Relaxed point defects in BZn2Pd6 (Fm-3m)

Each is one defect in a periodic cell, named by the atoms that it adds and removes. Nearby atoms may have rearranged, and its site needn't be the most stable one. Unless it was free, the lattice is the bulk crystal's, which may come from another functional.

One Zn vacancy (B6Pd36Zn11), relaxed in r2SCAN:
53
Lattice="7.9656 -3.9828 3.9828 7.9656 3.9828 -3.9828 -3.9828 3.9828 7.9656" pbc="T T T"
Zn 9.965 2.013 -1.984
Pd 7.76 3.959 -1.934
Pd 5.943 0.175 -0.17
Pd 13.891 0.165 -0.153
B 0.012 0.027 0.019
B 7.978 0.003 -0.003
Pd 3.825 1.925 0.01
Pd 8.158 2.043 0.002
Pd 11.769 1.951 0.006
B 3.966 3.955 0.028
Pd 6.009 3.792 0.19
Pd 4.163 -0.03 1.933
Pd 8.158 3.981 1.94
Zn 5.993 -1.985 1.984
Zn 9.96 -2 2.037
Pd 7.807 0 2.035
Pd 12.101 -0.005 1.956
Zn 5.949 1.96 2.023
Zn 9.964 1.999 1.984
Zn 5.951 5.995 1.982
Pd 3.825 3.973 2.058
Pd 1.934 0.211 3.772
Pd 9.904 0.164 3.819
Pd 5.943 4.152 3.808
Pd 8.104 -1.931 3.979
B 3.947 0.018 3.965
Pd -0.205 1.934 4.007
Pd 7.807 1.948 3.982
Pd 4.163 2.05 4.012
Pd 12.101 2.027 3.988
B 0.012 3.963 3.956
B 7.978 3.986 3.98
Pd 3.826 5.941 3.979
Pd 5.998 -0.155 4.138
Pd 2.042 3.846 4.16
Pd 10.01 3.82 4.16
Pd 8.104 0.003 5.913
Pd 4.165 4.006 5.924
Zn 5.978 -2 5.983
Pd 3.804 -0.006 6.015
Zn 9.96 1.946 5.983
Zn 1.999 1.984 5.952
Zn 5.993 1.999 5.968
Pd -0.156 3.987 6.007
Pd 7.804 3.997 6.02
Zn 1.968 5.983 5.954
Pd 5.925 0.153 7.801
Pd 0.183 2.042 7.943
Pd 8.129 2.034 7.947
Pd 3.821 1.946 7.952
Pd -1.941 3.806 8.102
Pd 6.027 3.805 8.129
Pd 4.146 0.019 9.914
